Relaxed structures from a DFT study of gaseous SbCl2(NMe2); name: dichloro(dimethylamido)antimony

They can include metastable forms and fragments. An ion may have rearranged or come apart. Learned potentials proposed many of the starting structures.

The neutral form of SbCl2(NMe2) (2 C, 2 Cl, 6 H, 1 N and 1 Sb atoms, singlet), relaxed in ωB97X-D3(BJ):
12
pbc="F F F"
Sb 0.742 0.739 -1.748
Cl 0.431 2.879 -0.814
Cl 2.994 0.585 -1.16
C 0.461 -0.107 1.122
N 0.057 -0.357 -0.25
C -1.323 -0.799 -0.375
H -0.149 0.675 1.593
H 0.357 -1.027 1.708
H 1.506 0.202 1.158
H -1.591 -0.936 -1.428
H -2.034 -0.089 0.069
H -1.452 -1.766 0.124

The cation of SbCl2(NMe2) (2 C, 2 Cl, 6 H, 1 N and 1 Sb atoms, charge +1, doublet), relaxed in ωB97X-D3(BJ):
12
pbc="F F F"
Sb 0.878 0.821 -1.889
Cl 0.804 2.855 -0.843
Cl 2.912 0.124 -1.11
C 0.404 -0.017 1.145
N -0.127 -0.091 -0.188
C -1.376 -0.779 -0.372
H -0.407 0.101 1.868
H 0.914 -0.968 1.358
H 1.129 0.791 1.228
H -1.569 -0.973 -1.427
H -2.182 -0.149 0.031
H -1.379 -1.714 0.198

The anion of SbCl2(NMe2) (2 C, 2 Cl, 6 H, 1 N and 1 Sb atoms, charge -1, doublet), relaxed in ωB97X-D3(BJ):
12
pbc="F F F"
Sb 1.036 1.157 -1.439
Cl -1.215 2.511 -1.595
Cl 3.323 0.01 -0.926
C 0.593 -0.257 1.177
N 0.171 -0.19 -0.203
C -1.224 -0.518 -0.378
H 0.049 0.459 1.819
H 0.411 -1.266 1.58
H 1.662 -0.058 1.253
H -1.5 -0.473 -1.433
H -1.897 0.167 0.16
H -1.409 -1.541 -0.014

The neutral form of SbCl(NMe2) (2 C, 1 Cl, 6 H, 1 N and 1 Sb atoms, doublet), relaxed in ωB97X-D3(BJ):
11
pbc="F F F"
Sb 1.201 1.926 -0.053
Cl 2.297 0.826 -1.842
C 0.449 -0.749 0.962
N -0.099 0.485 0.416
C -1.182 0.235 -0.526
H 1.243 -0.528 1.68
H 0.864 -1.403 0.182
H -0.337 -1.301 1.489
H -1.994 -0.301 -0.021
H -1.585 1.178 -0.902
H -0.856 -0.368 -1.386

The cation of SbCl(NMe2) (2 C, 1 Cl, 6 H, 1 N and 1 Sb atoms, charge +1, singlet), relaxed in ωB97X-D3(BJ):
11
pbc="F F F"
Sb 0.963 1.863 -0.763
Cl 3.048 1.38 -0.02
C 0.569 -0.847 0.593
N 0.037 0.297 -0.146
C -1.398 0.203 -0.445
H 1.632 -0.726 0.787
H 0.406 -1.756 0.01
H 0.035 -0.937 1.543
H -1.962 0.13 0.488
H -1.743 1.082 -0.997
H -1.588 -0.687 -1.049

The anion of SbCl(NMe2) (2 C, 1 Cl, 6 H, 1 N and 1 Sb atoms, charge -1, singlet), relaxed in ωB97X-D3(BJ):
11
pbc="F F F"
Sb 1.227 1.988 -0.015
Cl 2.271 0.768 -1.937
C 0.427 -0.739 0.97
N -0.104 0.499 0.44
C -1.163 0.233 -0.511
H 1.203 -0.525 1.706
H 0.871 -1.378 0.187
H -0.37 -1.325 1.46
H -1.976 -0.341 -0.035
H -1.572 1.173 -0.884
H -0.812 -0.351 -1.381
